Relaxed crystal structures

KNb5Te8 (C2/m), relaxed in r2SCAN+rVV10:
{"group": "C2/m", "cell": {"a": 19.948, "b": 3.71, "c": 9.994, "beta": 104.74}, "sites": [["K", "2a", 0, 0, 0], ["Nb", "2d", 0, 0.5, 0.5], ["Nb", "4i", 0.139, 0, 0.503], ["Nb", "4i", 0.2141, 0, 0.874], ["Te", "4i", 0.07, 0, 0.7001], ["Te", "4i", 0.2577, 0, 0.3397], ["Te", "4i", 0.3514, 0, 0.997], ["Te", "4i", 0.4176, 0, 0.6939]]}

LiY3Te4 (R-3m), relaxed in r2SCAN+rVV10:
{"group": "R-3m", "cell": {"a": 4.317, "c": 42.511}, "sites": [["Li", "3a", 0, 0, 0], ["Y", "3b", 0, 0, 0.5], ["Y", "6c", 0, 0, 0.2515], ["Te", "6c", 0, 0, 0.1245], ["Te", "6c", 0, 0, 0.3735]]}

LiY3Te4 (I4/mmm), relaxed in PBEsol:
{"group": "I4/mmm", "cell": {"a": 6.05, "c": 12.094}, "sites": [["Li", "2a", 0, 0, 0], ["Y", "2b", 0, 0, 0.5], ["Y", "4d", 0, 0.5, 0.25], ["Te", "4c", 0, 0.5, 0], ["Te", "4e", 0, 0, 0.242]]}

Ti4MoTe4 (I4/m), relaxed in r2SCAN+rVV10:
{"group": "I4/m", "cell": {"a": 10.035, "c": 3.995}, "sites": [["Ti", "8h", 0.3291, 0.3985, 0], ["Mo", "2a", 0, 0, 0], ["Te", "8h", 0.068, 0.2775, 0]]}

Ti4MoTe4 (I4/m), no spin, relaxed in r2SCAN+rVV10:
{"group": "I4/m", "cell": {"a": 10.079, "c": 3.769}, "sites": [["Ti", "8h", 0.3209, 0.3893, 0], ["Mo", "2a", 0, 0, 0], ["Te", "8h", 0.0643, 0.2809, 0]]}
